Relaxed surfaces of YScZr8N10 (P4/m)

Miller indices refer to the conventional cell with roughly a = 7.3 Å, c = 4.6 Å. A slab's termination, or an adsorbate's site, needn't be the most stable one. Unless it was free, the lattice is the bulk crystal's, which may come from another functional.

A (001) slab (20 N, 2 Sc, 2 Y and 16 Zr atoms), relaxed in r2SCAN with the first 20 atoms held:
40
Lattice="7.2777 0 0 0 7.2777 0 0 0 22.2076" pbc="T T F"
Y 0 0 9.953
N 2.241 0.729 9.953
Zr 4.374 1.474 9.953
N 6.548 2.241 9.953
Zr 1.474 2.904 9.953
N 3.639 3.639 9.953
Zr 5.804 4.374 9.953
N 0.729 5.037 9.953
Zr 2.904 5.804 9.953
N 5.037 6.548 9.953
N 0 0 12.255
Zr 2.2 0.752 12.255
N 4.352 1.478 12.255
Zr 6.526 2.2 12.255
N 1.478 2.926 12.255
Sc 3.639 3.639 12.255
N 5.799 4.352 12.255
Zr 0.752 5.078 12.255
N 2.926 5.799 12.255
Zr 5.078 6.526 12.255
N 0 0 7.541
N 4.353 1.458 7.649
N 1.458 2.924 7.649
N 5.819 4.353 7.649
N 2.924 5.819 7.649
Sc 3.639 3.639 7.739
Zr 2.189 0.754 7.77
Zr 6.524 2.189 7.77
Zr 0.754 5.089 7.77
Zr 5.089 6.524 7.77
Zr 4.353 1.47 14.412
Zr 1.47 2.925 14.412
Zr 5.808 4.353 14.412
Zr 2.925 5.808 14.412
N 3.639 3.639 14.533
Y 0 0 14.638
N 2.253 0.738 14.576
N 6.54 2.253 14.576
N 0.738 5.025 14.576
N 5.025 6.54 14.576

A (001) slab (20 N, 2 Sc, 2 Y and 16 Zr atoms), relaxed in r2SCAN with the first 20 atoms held:
40
Lattice="7.2777 0 0 0 7.2777 0 0 0 22.2076" pbc="T T F"
Y 0 0 6.319
N 2.253 0.738 6.382
N 6.54 2.253 6.382
N 3.639 3.639 6.425
N 0.738 5.025 6.382
N 5.025 6.54 6.382
Zr 4.353 1.47 6.545
Zr 1.47 2.925 6.545
Zr 5.808 4.353 6.545
Zr 2.925 5.808 6.545
N 0 0 8.703
Zr 2.2 0.752 8.703
N 4.352 1.478 8.703
Zr 6.526 2.2 8.703
N 1.478 2.926 8.703
Sc 3.639 3.639 8.703
N 5.799 4.352 8.703
Zr 0.752 5.078 8.703
N 2.926 5.799 8.703
Zr 5.078 6.526 8.703
Y 0 0 10.998
Zr 4.373 1.479 10.961
Zr 1.479 2.905 10.961
N 3.639 3.639 11.04
Zr 5.799 4.373 10.961
Zr 2.905 5.799 10.961
N 2.24 0.729 11.064
N 6.548 2.24 11.064
N 0.729 5.038 11.064
N 5.038 6.548 11.064
Zr 2.191 0.752 13.199
Zr 6.526 2.191 13.199
Sc 3.639 3.639 13.215
Zr 0.752 5.086 13.199
Zr 5.086 6.526 13.199
N 4.358 1.458 13.297
N 1.458 2.92 13.297
N 5.819 4.358 13.297
N 2.92 5.819 13.297
N 0 0 13.417

A (001) slab with O added as an adsorbate (20 N, 1 O, 2 Sc, 2 Y and 16 Zr atoms), relaxed in r2SCAN with the first 20 atoms held:
41
Lattice="7.2777 0 0 0 7.2777 0 0 0 22.2076" pbc="T T F"
N 0 0 6.291
N 4.353 1.458 6.399
N 1.458 2.924 6.399
N 5.819 4.353 6.399
N 2.924 5.819 6.399
Zr 2.189 0.754 6.52
Zr 6.524 2.189 6.52
Sc 3.639 3.639 6.489
Zr 0.754 5.089 6.52
Zr 5.089 6.524 6.52
Y 0 0 8.703
N 2.241 0.729 8.703
Zr 4.374 1.474 8.703
N 6.548 2.241 8.703
Zr 1.474 2.904 8.703
N 3.639 3.639 8.703
Zr 5.804 4.374 8.703
N 0.729 5.037 8.703
Zr 2.904 5.804 8.703
N 5.037 6.548 8.703
Zr 2.135 0.711 10.954
Zr 6.539 2.191 10.973
Sc 3.681 3.658 10.952
Zr 0.693 5.102 10.954
N 2.926 5.798 11.042
Zr 5.151 6.528 10.954
N 0 0 11.139
N 4.342 1.483 11.059
N 1.482 2.911 11.06
N 5.806 4.348 11.083
N 0.87 4.99 13.121
Zr 2.928 5.81 13.131
N 4.939 6.633 13.113
Zr 4.344 1.483 13.15
Zr 1.469 2.903 13.154
N 2.226 0.722 13.302
N 6.531 2.226 13.325
N 3.635 3.645 13.278
Zr 5.846 4.402 13.508
Y 7.21 7.148 13.672
O 6.357 5.454 15.006

A (001) slab (20 N, 2 Sc, 2 Y and 16 Zr atoms), relaxed in r2SCAN with the first 20 atoms held:
40
Lattice="7.2777 0 0 0 7.2777 0 0 0 22.2076" pbc="T T F"
N 0 0 6.291
N 4.353 1.458 6.399
N 1.458 2.924 6.399
N 5.819 4.353 6.399
N 2.924 5.819 6.399
Zr 2.189 0.754 6.52
Zr 6.524 2.189 6.52
Sc 3.639 3.639 6.489
Zr 0.754 5.089 6.52
Zr 5.089 6.524 6.52
Y 0 0 8.703
N 2.241 0.729 8.703
Zr 4.374 1.474 8.703
N 6.548 2.241 8.703
Zr 1.474 2.904 8.703
N 3.639 3.639 8.703
Zr 5.804 4.374 8.703
N 0.729 5.037 8.703
Zr 2.904 5.804 8.703
N 5.037 6.548 8.703
Sc 3.639 3.639 10.949
Zr 2.17 0.729 10.957
N 4.349 1.479 11.036
Zr 6.548 2.17 10.957
N 1.479 2.928 11.036
N 5.798 4.349 11.036
Zr 0.729 5.107 10.957
N 2.928 5.798 11.037
Zr 5.108 6.548 10.957
N 0.001 0 11.115
Zr 4.342 1.476 13.152
Zr 1.476 2.936 13.152
Zr 5.801 4.342 13.152
Zr 2.935 5.801 13.152
N 2.253 0.74 13.3
N 6.538 2.253 13.3
N 3.639 3.639 13.269
N 0.74 5.024 13.3
N 5.024 6.538 13.3
Y 0 0 13.423
